Relaxed structures from a DFT study of these cases:
- ethanol adsorbed on amorphous WO3 with 4.1 OH per nm² (a model of tungsten's native oxide)
- the reaction EtOH → OEt* + H* (by O-H scission; EtOH = ethanol) on amorphous WO3 with 4.1 OH per nm² (a model of tungsten's native oxide)
- the reaction OH* + EtOH → OEt* + H2O (EtOH = ethanol) on amorphous WO3 with 4.1 OH per nm² (a model of tungsten's native oxide)

They can include metastable forms and reference structures, such as a clean host or a free molecule. Learned potentials proposed many of the starting structures, and made any amorphous part.

A slab (C2H12O76W24), relaxed in r2SCAN+rVV10 with the first 41 atoms held:
114
Lattice="13 0 0 -6.5 11.2583 0 0 0 30" pbc="T T F"
O 9.265 6.312 6
O 4.03 7.802 6.834
O 5.082 1.396 6.901
O 6.802 7.093 6.996
W 8.525 6.497 7.505
O 9.619 2.319 7.848
W 5.19 7.299 7.954
O -4.59 11.031 8.09
O 8.461 4.839 8.161
O -3.351 7.589 8.39
W 5.209 1.922 8.495
O -0.436 8.037 8.542
O 4.078 3.421 8.591
O 6.772 2.964 8.651
O 0 2.267 8.779
O 4.562 5.848 8.786
O 1.914 5.646 9.039
W 8.707 3.062 9.056
O 5.324 8.605 9.173
O 6.236 0.538 9.312
O -2.498 9.728 9.434
O 3.776 1.086 9.534
O 7.17 6.813 9.628
W -1.751 8.041 9.59
W 3.144 4.679 9.686
W -3.952 10.958 9.659
O -5.116 9.355 10.006
O -2.032 6.262 10.066
O 8.383 1.628 10.191
O 9.856 3.882 10.182
O 2.038 3.284 10.321
W 0.402 2.379 10.408
O 1.269 0.734 10.642
W 6.707 8.163 10.662
O -0.513 4.042 10.75
W 7.045 0.512 11.014
O 11.819 1.503 11.228
O 2.555 7.682 11.188
O 1.342 10.29 11.179
O 3.686 5.254 11.292
O -0.996 8.367 11.286
O 5.676 9.838 11.292
W -1.922 4.954 11.433
O 5.269 7.308 11.645
O 5.385 0.169 11.745
O -3.498 10.381 11.768
O 9.241 5.72 12.022
O 7.75 7.876 12.201
W 5.121 11.231 12.214
O -1.005 6.104 12.446
W 3.571 7.042 12.38
O 7.254 1.673 12.519
O 3.263 1.683 12.562
O 10.614 3.705 12.735
O 3.463 10.973 12.709
O 0.625 2.672 12.769
W 3.879 0.144 12.928
W -0.709 8.179 13.204
O 1.023 8.801 13.288
W 8.759 6.8 13.358
O -2.708 7.687 13.381
O 2.314 6.067 13.509
O 3.586 8.463 13.571
O -1.398 9.709 13.675
O 6.125 11.158 13.658
O 4.619 5.849 14.092
O 7.256 5.89 14.067
O 5.289 0.947 14.226
W 6.792 1.897 14.33
O 8.671 2.857 14.416
W 0.757 3.152 14.445
O 6.108 3.498 14.372
O 2.608 3.556 14.377
W 2.356 9.787 14.391
O 7.94 0.053 14.452
O -3.747 10.941 14.49
O 11.023 1.777 14.627
W 10.216 3.683 14.618
O -0.774 4.11 14.636
O 9.71 5.414 14.599
O -0.505 7.324 14.808
O 8.253 8.2 14.863
W 3.019 5.277 15.095
O 3.959 10.483 15.325
O 0.512 1.693 15.429
W 6.05 5.506 15.444
H -0.847 6.641 15.456
W 11.776 0.461 15.636
W -4.649 9.821 15.6
O 1.788 9.03 15.826
O 1.285 4.606 15.929
H 2.168 7.558 16.133
O 6.703 10.44 16.116
O 7.059 1.816 16.238
O 4.391 4.67 16.155
O 2.708 6.722 16.166
O 6.037 6.99 16.263
H 0.612 5.176 16.359
O 10.406 3.604 16.517
H 7.537 1.079 16.632
O 7.103 4.545 16.637
H 7.186 3.567 16.656
H -1.554 5.059 16.849
O -0.989 5.859 16.851
H 10.716 2.792 16.97
H -3.465 6.9 17.015
O -3.715 9.658 17.009
O 11.383 1.075 17.19
H -1.167 7.766 17.549
C -1.489 6.773 17.864
C -2.992 6.684 17.974
H 9.694 5.689 18.294
H -3.356 7.413 18.698
H -1 6.533 18.811

A slab (C2H12O76W24), relaxed in r2SCAN+rVV10 with the first 41 atoms held:
114
Lattice="13 0 0 -6.5 11.2583 0 0 0 30" pbc="T T F"
O 9.265 6.312 6
O 4.03 7.802 6.834
O 5.082 1.396 6.901
O 6.802 7.093 6.996
W 8.525 6.497 7.505
O 9.619 2.319 7.848
W 5.19 7.299 7.954
O -4.59 11.031 8.09
O 8.461 4.839 8.161
O -3.351 7.589 8.39
W 5.209 1.922 8.495
O -0.436 8.037 8.542
O 4.078 3.421 8.591
O 6.772 2.964 8.651
O 0 2.267 8.779
O 4.562 5.848 8.786
O 1.914 5.646 9.039
W 8.707 3.062 9.056
O 5.324 8.605 9.173
O 6.236 0.538 9.312
O -2.498 9.728 9.434
O 3.776 1.086 9.534
O 7.17 6.813 9.628
W -1.751 8.041 9.59
W 3.144 4.679 9.686
W -3.952 10.958 9.659
O -5.116 9.355 10.006
O -2.032 6.262 10.066
O 8.383 1.628 10.191
O 9.856 3.882 10.182
O 2.038 3.284 10.321
W 0.402 2.379 10.408
O 1.269 0.734 10.642
W 6.707 8.163 10.662
O -0.513 4.042 10.75
W 7.045 0.512 11.014
O 11.819 1.503 11.228
O 2.555 7.682 11.188
O 1.342 10.29 11.179
O 3.686 5.254 11.292
O -0.996 8.367 11.286
O 5.694 9.834 11.318
W -1.933 4.934 11.45
O 5.275 7.295 11.641
O 5.367 0.178 11.737
O -3.507 10.404 11.785
O 9.24 5.732 12.03
O 7.751 7.879 12.191
W 5.132 11.235 12.226
O -1.009 6.11 12.443
W 3.578 7.033 12.364
O 7.246 1.653 12.505
O 3.247 1.699 12.629
O 3.482 10.947 12.724
O 10.634 3.738 12.773
W 3.887 0.157 12.945
O 0.641 2.834 12.859
W -0.719 8.154 13.178
W 8.74 6.803 13.363
O -2.717 7.69 13.431
O 1.002 8.651 13.374
O 2.376 5.994 13.463
O 3.581 8.438 13.578
O -1.373 9.696 13.657
O 6.132 11.214 13.673
O 4.657 5.853 14.111
O 7.257 5.866 14.051
O 5.305 0.928 14.242
W 6.788 1.927 14.335
O 8.614 2.921 14.307
O 6.052 3.508 14.327
W 2.409 9.77 14.436
O 1.434 11.232 14.386
W 0.717 3.261 14.539
O -3.715 10.92 14.528
O 9.695 5.465 14.649
O 10.941 1.771 14.655
O 2.6 3.507 14.725
W 10.148 3.712 14.698
O -0.905 4.081 14.779
O -0.588 7.167 14.842
O 8.166 8.221 14.808
H -1.399 6.674 15.042
W 3.093 5.312 15.107
O 3.966 10.465 15.334
H 0.486 5.805 15.416
O 0.427 1.786 15.497
O 1.111 5.056 15.546
W 6.1 5.463 15.475
W -4.68 9.81 15.596
W 11.755 0.51 15.662
O 1.801 9.033 15.887
O 6.702 10.494 16.122
O 7.139 1.802 16.16
O 4.444 4.677 16.198
O 2.887 6.766 16.194
H 2.293 7.562 16.211
O 6.116 6.944 16.299
O 10.14 3.493 16.539
H -1.267 10.503 16.452
H 7.273 3.497 16.624
O 7.177 4.479 16.609
H 7.16 0.92 16.727
O -3.769 9.558 17.008
H 0.965 10.227 17.035
H 10.489 2.746 17.064
O 11.328 1.067 17.222
C -0.924 10.636 17.483
O 0.493 10.957 17.473
H 4.928 1.432 17.601
H -1.056 9.693 18.018
C 4.845 0.504 18.168
H 3.79 0.248 18.26
H 5.249 0.668 19.168

A slab (C2H12O76W24), relaxed in r2SCAN+rVV10 with the first 41 atoms held:
114
Lattice="13 0 0 -6.5 11.2583 0 0 0 30" pbc="T T F"
O 9.265 6.312 6
O 4.03 7.802 6.834
O 5.082 1.396 6.901
O 6.802 7.093 6.996
W 8.525 6.497 7.505
O 9.619 2.319 7.848
W 5.19 7.299 7.954
O -4.59 11.031 8.09
O 8.461 4.839 8.161
O -3.351 7.589 8.39
W 5.209 1.922 8.495
O -0.436 8.037 8.542
O 4.078 3.421 8.591
O 6.772 2.964 8.651
O 0 2.267 8.779
O 4.562 5.848 8.786
O 1.914 5.646 9.039
W 8.707 3.062 9.056
O 5.324 8.605 9.173
O 6.236 0.538 9.312
O -2.498 9.728 9.434
O 3.776 1.086 9.534
O 7.17 6.813 9.628
W -1.751 8.041 9.59
W 3.144 4.679 9.686
W -3.952 10.958 9.659
O -5.116 9.355 10.006
O -2.032 6.262 10.066
O 8.383 1.628 10.191
O 9.856 3.882 10.182
O 2.038 3.284 10.321
W 0.402 2.379 10.408
O 1.269 0.734 10.642
W 6.707 8.163 10.662
O -0.513 4.042 10.75
W 7.045 0.512 11.014
O 11.819 1.503 11.228
O 2.555 7.682 11.188
O 1.342 10.29 11.179
O 3.686 5.254 11.292
O -0.996 8.367 11.286
O 5.688 9.824 11.325
W -1.93 4.94 11.457
O 5.278 7.287 11.636
O -3.477 10.388 11.736
O 5.385 0.194 11.758
O 9.257 5.738 12.041
O 7.743 7.894 12.22
W 5.124 11.237 12.22
O -0.978 6.1 12.432
W 3.582 7.038 12.363
O 7.277 1.65 12.536
O 3.223 1.654 12.674
O 3.473 10.964 12.736
O 0.632 2.837 12.839
O 10.632 3.732 12.777
W 3.855 0.104 12.966
W -0.681 8.177 13.169
O -2.669 7.696 13.334
W 8.779 6.839 13.374
O 1.032 8.707 13.378
O 2.373 6.021 13.474
O 3.606 8.443 13.58
O -1.354 9.704 13.664
O 6.127 11.251 13.656
O 7.266 5.872 14.04
O 4.665 5.79 14.059
O 5.304 0.917 14.246
W 6.808 1.861 14.335
O 8.636 2.897 14.361
O 6.102 3.465 14.389
O -3.807 10.788 14.428
O 7.973 0.017 14.477
W 0.72 3.29 14.513
W 2.46 9.793 14.458
O 9.711 5.468 14.64
O 10.981 1.796 14.699
O 2.604 3.517 14.676
W 10.169 3.709 14.698
O -0.887 4.132 14.758
O -0.576 7.168 14.812
O -4.591 8.142 14.924
H -1.36 6.614 14.959
W 3.103 5.302 15.096
O 4.039 10.469 15.335
W 6.103 5.418 15.409
O 0.452 1.838 15.496
H 0.52 5.812 15.464
O 1.138 5.056 15.576
W 11.836 0.519 15.673
W -4.532 9.749 15.772
O 1.888 9.01 15.878
O 6.846 10.608 16.1
O 7.124 1.801 16.238
O 4.456 4.634 16.16
O 2.941 6.751 16.197
O 6.023 6.913 16.245
H 2.367 7.565 16.216
H 7.622 1.075 16.628
H 7.311 3.528 16.642
O 10.192 3.536 16.559
O 7.19 4.504 16.601
O -3.276 9.909 16.911
H 10.586 2.797 17.06
H 6.831 8.056 17.085
O 11.391 1.052 17.239
H 8.769 6.812 17.281
O 7.617 8.54 17.435
C 8.461 7.527 18.052
H -3.661 8.065 18.405
H 6.832 6.329 18.799
C 7.718 6.844 19.172
H 8.366 6.097 19.632
H 7.418 7.564 19.933

A slab (C2H12O76W24), relaxed in r2SCAN+rVV10 with the first 41 atoms held:
114
Lattice="13 0 0 -6.5 11.2583 0 0 0 30" pbc="T T F"
O 9.265 6.312 6
O 4.03 7.802 6.834
O 5.082 1.396 6.901
O 6.802 7.093 6.996
W 8.525 6.497 7.505
O 9.619 2.319 7.848
W 5.19 7.299 7.954
O -4.59 11.031 8.09
O 8.461 4.839 8.161
O -3.351 7.589 8.39
W 5.209 1.922 8.495
O -0.436 8.037 8.542
O 4.078 3.421 8.591
O 6.772 2.964 8.651
O 0 2.267 8.779
O 4.562 5.848 8.786
O 1.914 5.646 9.039
W 8.707 3.062 9.056
O 5.324 8.605 9.173
O 6.236 0.538 9.312
O -2.498 9.728 9.434
O 3.776 1.086 9.534
O 7.17 6.813 9.628
W -1.751 8.041 9.59
W 3.144 4.679 9.686
W -3.952 10.958 9.659
O -5.116 9.355 10.006
O -2.032 6.262 10.066
O 8.383 1.628 10.191
O 9.856 3.882 10.182
O 2.038 3.284 10.321
W 0.402 2.379 10.408
O 1.269 0.734 10.642
W 6.707 8.163 10.662
O -0.513 4.042 10.75
W 7.045 0.512 11.014
O 11.819 1.503 11.228
O 2.555 7.682 11.188
O 1.342 10.29 11.179
O 3.686 5.254 11.292
O -0.996 8.367 11.286
O 5.695 9.833 11.32
W -1.936 4.93 11.451
O 5.277 7.295 11.64
O 5.369 0.175 11.738
O -3.512 10.403 11.776
O 9.233 5.737 12.029
O 7.748 7.891 12.201
W 5.138 11.236 12.23
O -1.015 6.104 12.444
W 3.579 7.041 12.367
O 7.242 1.658 12.5
O 3.259 1.71 12.595
O 3.488 10.961 12.72
O 10.599 3.735 12.773
W 3.884 0.165 12.925
O 0.642 2.82 12.85
W -0.724 8.162 13.18
W 8.736 6.805 13.363
O -2.718 7.682 13.437
O 0.992 8.661 13.365
O 2.369 5.996 13.461
O 3.575 8.444 13.575
O -1.391 9.7 13.659
O 6.135 11.207 13.682
O 4.649 5.86 14.109
O 7.25 5.881 14.055
O 5.291 0.938 14.244
W 6.781 1.924 14.33
O 6.057 3.512 14.285
O 8.607 2.869 14.39
O 1.421 11.235 14.39
W 0.715 3.257 14.529
W 2.399 9.774 14.455
O -3.75 10.955 14.49
O 9.676 5.444 14.646
O 10.952 1.767 14.661
O 2.595 3.505 14.718
W 10.15 3.7 14.709
O -0.91 4.081 14.757
O -0.585 7.167 14.837
O 8.198 8.23 14.843
H -1.398 6.681 15.042
W 3.081 5.318 15.101
O 3.97 10.464 15.345
H 0.477 5.801 15.414
O 0.436 1.79 15.497
O 1.102 5.05 15.54
W 6.09 5.454 15.469
W -4.652 9.837 15.594
W 11.761 0.501 15.665
O 1.798 9.003 15.871
O 6.729 10.498 16.139
O 7.026 1.779 16.197
O 4.434 4.66 16.181
O 2.876 6.755 16.202
H 2.301 7.574 16.21
O 6.11 6.924 16.312
H 3.905 1.87 16.559
H 7.219 3.462 16.604
O 10.187 3.511 16.552
O 7.152 4.449 16.6
H 6.388 1.184 16.721
O -3.662 9.666 16.972
H 10.525 2.758 17.075
H -1.644 10.927 17.051
O 11.35 1.066 17.226
O 5.19 0.486 17.442
C 4.094 1.426 17.544
H 3.203 0.878 17.86
H 5.37 3.012 18.253
C 4.468 2.478 18.556
H 3.667 3.212 18.642
H 4.638 2.027 19.533

A slab (C2H12O76W24), relaxed in r2SCAN+rVV10 with the first 41 atoms held:
114
Lattice="13 0 0 -6.5 11.2583 0 0 0 30" pbc="T T F"
O 9.265 6.312 6
O 4.03 7.802 6.834
O 5.082 1.396 6.901
O 6.802 7.093 6.996
W 8.525 6.497 7.505
O 9.619 2.319 7.848
W 5.19 7.299 7.954
O -4.59 11.031 8.09
O 8.461 4.839 8.161
O -3.351 7.589 8.39
W 5.209 1.922 8.495
O -0.436 8.037 8.542
O 4.078 3.421 8.591
O 6.772 2.964 8.651
O 0 2.267 8.779
O 4.562 5.848 8.786
O 1.914 5.646 9.039
W 8.707 3.062 9.056
O 5.324 8.605 9.173
O 6.236 0.538 9.312
O -2.498 9.728 9.434
O 3.776 1.086 9.534
O 7.17 6.813 9.628
W -1.751 8.041 9.59
W 3.144 4.679 9.686
W -3.952 10.958 9.659
O -5.116 9.355 10.006
O -2.032 6.262 10.066
O 8.383 1.628 10.191
O 9.856 3.882 10.182
O 2.038 3.284 10.321
W 0.402 2.379 10.408
O 1.269 0.734 10.642
W 6.707 8.163 10.662
O -0.513 4.042 10.75
W 7.045 0.512 11.014
O 11.819 1.503 11.228
O 2.555 7.682 11.188
O 1.342 10.29 11.179
O 3.686 5.254 11.292
O -0.996 8.367 11.286
O 5.677 9.837 11.295
W -1.921 4.955 11.432
O 5.269 7.307 11.644
O 5.385 0.169 11.748
O -3.497 10.378 11.772
O 9.245 5.718 12.02
O 7.753 7.872 12.195
W 5.122 11.232 12.215
O -1.002 6.104 12.442
W 3.572 7.043 12.38
O 7.253 1.674 12.519
O 3.258 1.673 12.58
O 10.616 3.706 12.738
O 3.464 10.977 12.712
O 0.62 2.675 12.773
W 3.881 0.135 12.936
W -0.701 8.176 13.203
O 1.029 8.805 13.285
W 8.761 6.798 13.357
O -2.705 7.684 13.385
O 2.311 6.075 13.511
O 3.594 8.467 13.567
O -1.392 9.703 13.681
O 6.125 11.168 13.66
O 4.615 5.849 14.088
O 7.255 5.884 14.058
O 5.293 0.941 14.23
W 6.793 1.896 14.331
O 8.669 2.86 14.416
W 0.753 3.157 14.448
O 6.103 3.494 14.371
O 2.602 3.564 14.378
W 2.363 9.792 14.384
O 7.945 0.056 14.453
O -3.733 10.925 14.507
O 11.022 1.786 14.644
W 10.214 3.684 14.618
O -0.775 4.118 14.642
O 9.707 5.416 14.601
O -0.488 7.311 14.797
O 8.236 8.198 14.845
W 3.016 5.283 15.097
O 3.965 10.488 15.325
O 0.513 1.698 15.434
W 6.05 5.507 15.437
H -0.838 6.67 15.492
W 11.782 0.465 15.644
W -4.646 9.803 15.607
O 1.799 9.035 15.821
O 1.286 4.608 15.939
H 2.171 7.568 16.129
O 6.713 10.444 16.121
O 7.061 1.817 16.239
O 4.389 4.674 16.153
O 2.706 6.727 16.17
O 6.036 6.993 16.251
H 0.621 5.182 16.373
O 10.4 3.631 16.521
H 7.55 1.086 16.632
O 7.099 4.548 16.633
H 7.183 3.57 16.657
H -1.595 5.109 16.809
O -1.023 5.903 16.861
H 10.718 2.83 16.983
O -3.715 9.6 17.014
H -0.607 8.549 17.094
O 11.388 1.07 17.2
H -2.569 7.084 17.588
C -1.56 6.785 17.885
C -0.658 7.982 18.024
H 0.353 7.68 18.305
H -1.621 6.219 18.817
H -1.05 8.641 18.799

A slab (C2H12O76W24), relaxed in r2SCAN+rVV10 with the first 41 atoms held:
114
Lattice="13 0 0 -6.5 11.2583 0 0 0 30" pbc="T T F"
O 9.265 6.312 6
O 4.03 7.802 6.834
O 5.082 1.396 6.901
O 6.802 7.093 6.996
W 8.525 6.497 7.505
O 9.619 2.319 7.848
W 5.19 7.299 7.954
O -4.59 11.031 8.09
O 8.461 4.839 8.161
O -3.351 7.589 8.39
W 5.209 1.922 8.495
O -0.436 8.037 8.541
O 4.078 3.421 8.591
O 6.772 2.964 8.651
O 0 2.267 8.779
O 4.562 5.848 8.786
O 1.914 5.646 9.039
W 8.707 3.062 9.056
O 5.324 8.605 9.173
O 6.236 0.538 9.312
O -2.498 9.728 9.434
O 3.776 1.086 9.534
O 7.17 6.813 9.628
W -1.751 8.041 9.59
W 3.144 4.679 9.686
W -3.952 10.958 9.659
O -5.116 9.355 10.006
O -2.032 6.262 10.066
O 8.383 1.628 10.191
O 9.856 3.882 10.182
O 2.038 3.284 10.321
W 0.402 2.379 10.408
O 1.269 0.734 10.642
W 6.707 8.163 10.662
O -0.513 4.042 10.75
W 7.045 0.512 11.014
O 11.819 1.503 11.228
O 2.555 7.682 11.188
O 1.342 10.29 11.179
O 3.686 5.254 11.291
O -0.996 8.367 11.286
O 5.684 9.826 11.312
W -1.945 4.945 11.465
O 5.277 7.288 11.644
O 5.375 0.198 11.733
O -3.489 10.375 11.744
O 9.302 5.784 12.082
O 7.759 7.872 12.185
W 5.12 11.23 12.216
O -0.999 6.12 12.447
W 3.582 7.027 12.358
O 7.265 1.649 12.528
O 3.221 1.637 12.686
O 3.471 10.944 12.723
O 10.647 3.733 12.791
W 3.889 0.094 12.938
O 0.656 2.827 12.851
W -0.691 8.139 13.171
W 8.747 6.874 13.428
O 1.032 8.632 13.361
O 2.393 5.986 13.475
O -2.7 7.733 13.505
O 3.598 8.42 13.588
O -1.303 9.703 13.626
O 6.119 11.218 13.658
O 7.282 5.815 14.039
O 4.679 5.782 14.086
O 5.319 0.898 14.245
W 6.817 1.85 14.339
O 8.639 2.88 14.354
O 6.091 3.439 14.412
O 1.452 11.235 14.44
W 0.741 3.224 14.537
W 2.422 9.744 14.452
O -3.634 10.733 14.468
O 10.955 1.737 14.704
O 2.625 3.478 14.724
W 10.167 3.702 14.711
O 9.712 5.447 14.673
O -0.881 4.036 14.797
O -0.549 7.148 14.84
O 8.127 8.202 14.85
H -1.366 6.66 15.03
W 3.112 5.281 15.102
H 7.303 7.905 15.294
O 3.982 10.424 15.342
W 6.122 5.401 15.444
H 0.508 5.773 15.407
O 0.465 1.728 15.466
O 1.132 5.023 15.543
W 11.798 0.452 15.651
O 1.818 8.982 15.871
W -4.431 10.219 16.018
O 6.738 10.378 16.076
O 7.145 1.752 16.238
O 4.47 4.663 16.202
O 2.911 6.73 16.197
O 6.164 6.931 16.213
H 2.313 7.525 16.203
H 7.695 1.05 16.599
O 10.184 3.485 16.567
O 7.203 4.468 16.621
H 7.311 3.491 16.661
H -0.931 8.726 16.736
O 2.533 0.234 17.036
O -3.591 8.895 17.002
H -1.339 10.438 16.975
H 10.604 2.756 17.058
O 11.419 0.986 17.234
C -1.276 9.462 17.462
C -2.611 9.069 18.05
H -0.531 9.529 18.258
H -2.562 8.106 18.561
H -2.987 9.828 18.74

A slab (C2H10O75W24), relaxed in r2SCAN+rVV10 with the first 41 atoms held:
111
Lattice="13 0 0 -6.5 11.2583 0 0 0 30" pbc="T T F"
O 9.265 6.312 6
O 4.03 7.802 6.834
O 5.083 1.396 6.901
O 6.802 7.093 6.995
W 8.525 6.497 7.505
O 9.619 2.319 7.848
W 5.19 7.299 7.954
O -4.59 11.031 8.09
O 8.461 4.839 8.161
O -3.351 7.589 8.39
W 5.209 1.922 8.495
O -0.436 8.037 8.541
O 4.078 3.421 8.591
O 6.772 2.964 8.651
O 0 2.267 8.779
O 4.562 5.848 8.786
O 1.914 5.646 9.039
W 8.707 3.062 9.056
O 5.324 8.605 9.173
O 6.236 0.538 9.312
O -2.498 9.727 9.434
O 3.776 1.086 9.534
O 7.17 6.813 9.628
W -1.751 8.041 9.59
W 3.143 4.679 9.686
W -3.952 10.958 9.659
O -5.116 9.355 10.006
O -2.032 6.262 10.066
O 8.383 1.628 10.191
O 9.856 3.882 10.182
O 2.038 3.284 10.321
W 0.402 2.379 10.408
O 1.269 0.734 10.642
W 6.707 8.163 10.662
O -0.513 4.042 10.75
W 7.045 0.512 11.014
O 11.819 1.503 11.228
O 2.555 7.682 11.188
O 1.342 10.29 11.179
O 3.686 5.254 11.291
O -0.996 8.367 11.286
O 5.697 9.835 11.312
W -1.934 4.936 11.448
O 5.278 7.298 11.641
O 5.368 0.178 11.727
O -3.502 10.398 11.771
O 9.244 5.737 12.026
O 7.764 7.897 12.191
W 5.141 11.234 12.227
O -1.009 6.105 12.441
W 3.577 7.026 12.363
O 7.234 1.653 12.525
O 3.236 1.697 12.604
O 3.492 10.945 12.717
O 10.613 3.734 12.769
W 3.882 0.161 12.933
O 0.642 2.818 12.852
W -0.718 8.156 13.179
W 8.736 6.806 13.359
O -2.71 7.675 13.449
O 1.005 8.65 13.365
O 2.344 6.002 13.452
O 3.588 8.429 13.582
O -1.374 9.696 13.649
O 6.145 11.198 13.674
O 4.631 5.829 14.046
O 7.222 5.883 13.992
O 5.29 0.94 14.208
W 6.812 1.87 14.368
O 8.639 2.838 14.363
W 2.413 9.749 14.438
O 1.437 11.222 14.375
W 0.72 3.254 14.53
O 6.129 3.476 14.473
O -3.725 10.917 14.504
O 10.971 1.758 14.641
O 9.655 5.431 14.65
O 2.606 3.5 14.704
W 10.156 3.69 14.69
O -0.9 4.083 14.755
O -0.569 7.162 14.837
O 8.185 8.201 14.839
H -1.384 6.68 15.046
W 3.095 5.305 15.075
O 3.974 10.46 15.334
W 6.099 5.47 15.443
H 0.493 5.798 15.401
O 0.441 1.784 15.495
O 1.117 5.047 15.537
W -4.659 9.809 15.597
W 11.771 0.493 15.653
O 1.814 9.012 15.872
O 6.718 10.485 16.126
O 7.101 1.583 16.21
O 4.465 4.678 16.167
O 2.902 6.751 16.176
O 6.017 6.973 16.227
H 2.306 7.546 16.203
H 7.407 0.726 16.526
O 10.215 3.49 16.541
O 7.312 4.697 16.593
H 10.585 2.727 17.032
O -3.737 9.589 17.005
O 11.342 1.064 17.212
H 8.966 5.267 17.629
C 7.907 5.1 17.835
H 7.442 6.045 18.134
H 8.174 3.084 18.515
C 7.714 4.01 18.859
H 6.653 3.828 19.035
H 8.178 4.309 19.8
